Relaxed point defects in CuHg2AlTe4 (Pmn21)

Each is one defect in a periodic cell, named by the atoms that it adds and removes. Nearby atoms may have rearranged, and its site needn't be the most stable one. Unless it was free, the lattice is the bulk crystal's, which may come from another functional.

Al in place of one Hg atom (Al7Cu6Hg11Te24, charge +1), relaxed in r2SCAN+rVV10:
48
Lattice="0 7.6707 -7.2907 8.7564 0 -7.2907 -8.7564 -7.6707 -7.2907" pbc="T T T"
Al 0.013 -1.26 -18.252
Al 2.192 2.52 -18.25
Te -2.256 -2.374 -17.478
Te 0.107 1.23 -17.249
Hg -2.252 -2.617 -14.665
Hg 2.181 -2.532 -14.63
Cu 0.057 1.173 -14.642
Al 4.36 1.271 -14.589
Hg 6.508 5.062 -14.63
Cu 0.053 -6.502 -14.544
Al -4.345 1.235 -14.535
Te -2.121 -5.282 -13.813
Te -2.088 2.392 -13.837
Te 2.137 2.41 -13.779
Te -0.057 -1.165 -13.615
Te -4.392 -1.159 -13.514
Hg -6.531 -5.148 -11.041
Hg -2.182 -5.019 -11.006
Al -0.037 -1.286 -10.989
Hg -2.035 2.58 -11.021
Hg 2.239 2.563 -10.951
Hg 6.653 2.565 -10.967
Cu 4.322 -1.251 -10.95
Cu -4.468 -1.109 -10.947
Cu 4.347 6.535 -10.929
Te 2.192 -2.588 -10.199
Te -6.532 -2.439 -10.151
Te -2.306 -2.329 -10.167
Te 2.229 5.273 -10.17
Te -4.439 1.289 -9.988
Te -4.328 -6.473 -9.88
Te 0.052 1.09 -9.875
Te 4.418 1.111 -9.943
Hg -2.235 -2.6 -7.352
Hg 2.183 5.11 -7.361
Hg 2.204 -2.577 -7.289
Cu 0.012 1.145 -7.298
Al 4.384 1.243 -7.315
Te -2.134 2.385 -6.523
Te 2.141 2.413 -6.547
Te -6.585 -5.245 -6.343
Te -0.035 -1.19 -6.288
Te -0.032 6.484 -6.291
Te -4.385 -1.132 -6.249
Te 4.371 -1.133 -6.223
Al -0.018 -1.247 -3.647
Te -2.26 -2.417 -2.878
Te 0.062 1.146 -2.546

Hg in place of one Cu atom (Al12Cu11Hg25Te48, charge +1), relaxed in r2SCAN+rVV10:
96
Lattice="8.7564 7.6707 -7.2907 -8.7564 7.6707 -7.2907 0 15.3414 7.2907" pbc="T T T"
Al -0.008 14.03 -10.9
Al -0.007 21.737 -10.909
Te -2.256 12.891 -10.133
Te 2.238 12.889 -10.134
Te 0.016 16.435 -9.86
Te 0.015 24.133 -9.856
Hg 6.521 12.947 -7.395
Hg -6.553 12.956 -7.393
Cu -0.005 8.856 -7.312
Al -4.358 8.954 -7.284
Al 4.351 8.958 -7.284
Hg -2.224 12.795 -7.312
Hg 2.185 12.791 -7.315
Cu -0.002 16.538 -7.294
Al -4.371 16.628 -7.268
Al 4.361 16.627 -7.279
Hg -2.218 20.497 -7.32
Hg 2.185 20.496 -7.319
Cu -0.007 24.22 -7.301
Te -2.114 10.095 -6.519
Te 2.106 10.094 -6.516
Te -2.127 17.793 -6.521
Te 2.124 17.793 -6.519
Te -2.157 25.429 -6.522
Te 2.145 25.427 -6.522
Te -6.473 10.25 -6.43
Te 6.466 10.251 -6.422
Te -0.016 14.21 -6.262
Te -0.014 21.901 -6.261
Te -4.381 6.568 -6.198
Te 4.348 6.572 -6.197
Te -4.367 14.245 -6.183
Te 4.339 14.244 -6.192
Te -0.012 29.239 -6.223
Al -0.012 6.415 -3.674
Hg -2.133 10.215 -3.712
Hg 2.175 10.201 -3.707
Hg -6.561 17.841 -3.719
Hg 6.603 17.845 -3.723
Hg -2.13 17.874 -3.71
Hg 2.17 17.867 -3.707
Cu -4.381 21.809 -3.678
Cu 4.361 21.809 -3.679
Hg -2.13 25.549 -3.71
Hg 2.17 25.539 -3.711
Cu -4.416 6.483 -3.64
Cu 4.385 6.485 -3.638
Hg -6.544 10.218 -3.57
Hg 6.588 10.226 -3.557
Al -0.007 14.069 -3.645
Cu 4.356 14.15 -3.637
Cu -4.386 14.153 -3.631
Al -0.008 21.734 -3.648
Te -2.254 5.258 -2.897
Te 2.234 5.263 -2.89
Te -2.246 12.905 -2.887
Te 2.231 12.899 -2.886
Te -6.514 20.563 -2.912
Te -2.249 20.571 -2.888
Te 2.236 20.575 -2.891
Te 6.503 20.558 -2.913
Te -6.518 12.929 -2.847
Te 6.503 12.934 -2.85
Te -4.335 8.802 -2.607
Te 0.008 8.781 -2.56
Te 4.369 8.802 -2.597
Te 0.014 16.449 -2.555
Te -4.35 16.486 -2.626
Te 4.384 16.483 -2.63
Te -4.34 24.121 -2.614
Te 0.012 24.121 -2.572
Te 4.371 24.122 -2.612
Hg -2.221 12.795 -0.081
Hg 2.193 12.79 -0.082
Hg -6.41 20.415 -0.127
Hg 6.37 20.418 -0.123
Hg -2.225 20.483 -0.078
Hg 2.193 20.476 -0.083
Hg -0.005 1.117 -0.029
Cu -0.007 8.875 -0.006
Cu -0.004 16.525 0.004
Al -4.379 16.6 -0.013
Al 4.369 16.597 -0.015
Te -2.146 17.78 0.744
Te 2.138 17.777 0.747
Te -2.146 10.105 0.761
Te 2.132 10.103 0.764
Te -0.016 6.555 1.048
Te -0.009 14.18 1.004
Te -0.014 21.868 1.003
Te -4.376 14.219 1.061
Te 4.351 14.217 1.061
Hg -2.299 17.923 3.538
Hg 2.357 17.937 3.535
Al -0.008 14.031 3.618
Te 0.019 16.502 4.469

One Cu vacancy (Al12Cu11Hg24Te48, charge -1), relaxed in r2SCAN+rVV10:
95
Lattice="8.7564 7.6707 -7.2907 -8.7564 7.6707 -7.2907 0 15.3414 7.2907" pbc="T T T"
Te 0.002 14.415 -13.533
Al -0.002 14.033 -10.955
Al -0.002 21.708 -10.959
Te -2.245 12.879 -10.174
Te 2.243 12.882 -10.174
Te -0.01 16.437 -9.858
Te -0.007 24.091 -9.859
Hg -2.229 12.844 -7.357
Hg 2.202 12.829 -7.356
Hg -2.218 20.509 -7.376
Hg 2.208 20.497 -7.371
Cu -0.013 8.859 -7.303
Al -4.367 8.983 -7.266
Al 4.341 8.979 -7.265
Hg -6.528 12.716 -7.327
Hg 6.497 12.736 -7.326
Al -4.397 16.622 -7.294
Cu -0.014 16.559 -7.301
Al 4.373 16.629 -7.289
Cu -0.012 24.215 -7.292
Te -6.654 10.03 -6.576
Te 6.623 10.04 -6.59
Te -2.118 10.132 -6.519
Te 2.096 10.126 -6.515
Te -2.16 17.797 -6.528
Te 2.135 17.794 -6.521
Te -2.143 25.487 -6.538
Te 2.125 25.481 -6.536
Te -0.011 14.222 -6.26
Te -0.003 21.876 -6.265
Te -4.39 6.566 -6.221
Te 4.375 6.563 -6.22
Te -4.404 14.238 -6.211
Te 4.371 14.242 -6.212
Hg -6.6 10.15 -3.793
Hg 6.585 10.148 -3.809
Cu 4.356 6.444 -3.66
Cu -4.361 6.454 -3.662
Hg -2.181 10.164 -3.703
Hg 2.165 10.158 -3.693
Hg -2.187 17.849 -3.714
Hg 2.175 17.846 -3.701
Hg -6.595 17.871 -3.678
Hg 6.586 17.878 -3.688
Hg -2.191 25.504 -3.722
Hg 2.173 25.505 -3.716
Al -0.002 6.362 -3.623
Al 0.001 14.049 -3.642
Cu -4.386 14.115 -3.647
Cu 4.389 14.115 -3.65
Al 0 21.712 -3.642
Cu -4.378 21.817 -3.619
Cu 4.386 21.816 -3.617
Te -2.239 5.192 -2.876
Te 2.233 5.185 -2.878
Te -6.524 12.865 -2.893
Te -2.236 12.885 -2.881
Te 2.24 12.882 -2.882
Te 6.524 12.86 -2.895
Te -6.526 20.574 -2.862
Te -2.237 20.557 -2.871
Te 2.239 20.556 -2.875
Te 6.532 20.577 -2.856
Te -4.392 8.792 -2.614
Te -0.01 8.759 -2.551
Te 4.383 8.785 -2.618
Te -4.386 16.45 -2.609
Te -0.008 16.441 -2.576
Te 4.38 16.453 -2.615
Te -0.009 24.104 -2.573
Te -4.396 24.159 -2.607
Te 4.382 24.158 -2.606
Hg -2.232 12.831 -0.061
Hg 2.222 12.813 -0.061
Cu -0.017 8.842 0.014
Cu -0.008 16.538 -0.018
Al -4.385 16.635 0.011
Al 4.373 16.634 0.005
Hg -2.221 20.499 -0.043
Hg 2.213 20.485 -0.047
Hg -6.67 20.556 -0.019
Hg 6.664 20.568 -0.005
Te -2.147 10.12 0.775
Te 2.123 10.106 0.779
Te -2.137 17.78 0.775
Te 2.128 17.775 0.774
Te -0.009 6.49 1.004
Te -0.002 14.201 1.01
Te -0.002 21.875 1.04
Te -4.393 14.244 1.097
Te 4.379 14.244 1.095
Al 0 14.096 3.631
Hg -2.063 17.794 3.607
Hg 2.042 17.788 3.61
Te -0.011 16.382 4.879

Cu in place of one Hg atom (Al12Cu13Hg23Te48, charge -1), relaxed in r2SCAN+rVV10:
96
Lattice="8.7564 7.6707 -7.2907 -8.7564 7.6707 -7.2907 0 15.3414 7.2907" pbc="T T T"
Al 0.012 14.119 -10.909
Al 0.051 21.663 -10.934
Te 2.241 12.896 -10.172
Te -2.221 12.927 -10.139
Te 0.192 16.537 -9.928
Te 0.019 24.072 -9.859
Hg 2.21 20.505 -7.493
Hg 2.201 12.827 -7.351
Cu 0.013 16.563 -7.362
Al 4.363 16.632 -7.358
Hg -2.213 20.5 -7.382
Cu -0.012 8.867 -7.288
Al 4.391 8.955 -7.286
Hg -6.572 12.651 -7.314
Hg -2.247 12.839 -7.301
Hg 6.562 12.821 -7.329
Al -4.382 16.611 -7.291
Cu -0.003 24.202 -7.288
Al -4.421 8.981 -7.243
Te -2.147 10.116 -6.515
Te 2.14 10.112 -6.53
Te 6.631 10.111 -6.519
Te -2.134 17.782 -6.547
Te 2.145 17.801 -6.527
Te -2.136 25.458 -6.511
Te 2.14 25.453 -6.523
Te -6.602 10.073 -6.265
Te -0.007 14.238 -6.278
Te 0.013 21.857 -6.273
Te -0.01 29.548 -6.256
Te -4.366 6.568 -6.195
Te 4.38 6.568 -6.194
Te -4.436 14.229 -6.208
Te 4.378 14.254 -6.233
Hg -2.269 10.12 -3.684
Hg 6.692 10.125 -3.675
Cu -6.582 10.172 -3.671
Hg 2.155 10.181 -3.706
Al -0.013 14.062 -3.654
Cu 4.381 14.138 -3.664
Hg -2.2 17.815 -3.731
Hg 2.173 17.839 -3.731
Hg 6.621 17.821 -3.738
Hg -6.576 17.855 -3.684
Al -0.003 21.712 -3.651
Cu 4.382 21.789 -3.661
Hg 2.167 25.525 -3.693
Hg -2.175 25.56 -3.677
Al 0 6.38 -3.626
Cu -4.389 6.532 -3.621
Cu 4.374 6.465 -3.62
Cu -4.45 14.06 -3.633
Cu -4.374 21.826 -3.624
Te -6.534 12.669 -2.976
Te 2.232 5.216 -2.85
Te -2.257 5.255 -2.864
Te -2.243 12.878 -2.91
Te 2.232 12.903 -2.889
Te 6.52 12.878 -2.908
Te -2.244 20.544 -2.89
Te 6.524 20.547 -2.893
Te -6.514 20.571 -2.868
Te 2.237 20.556 -2.878
Te -4.561 8.904 -2.681
Te -0.022 8.778 -2.57
Te 4.392 8.815 -2.622
Te -4.389 16.413 -2.616
Te -0.007 16.45 -2.562
Te 4.387 16.474 -2.612
Te -0.007 24.101 -2.562
Te 4.385 24.126 -2.618
Te -4.385 24.157 -2.581
Hg -2.221 12.837 -0.097
Hg 2.21 12.829 -0.065
Hg -2.218 20.496 -0.073
Hg 2.215 20.499 -0.06
Hg 6.541 20.493 -0.076
Cu 0.067 1.227 0.042
Cu 0.007 8.872 -0.004
Cu -0.013 16.54 0.002
Al -4.376 16.617 0.003
Al 4.385 16.62 0.009
Hg -6.538 20.504 -0.042
Te -2.148 10.116 0.734
Te 2.143 10.122 0.775
Te -2.144 17.788 0.781
Te 2.139 17.781 0.765
Te 0.029 6.532 1.022
Te -0.008 14.207 1.037
Te -0.002 21.871 1.039
Te -4.4 14.221 1.063
Te 4.381 14.233 1.093
Hg -2.161 17.884 3.614
Hg 2.161 17.858 3.585
Al 0.002 14.07 3.662
Te 0.008 16.452 4.761
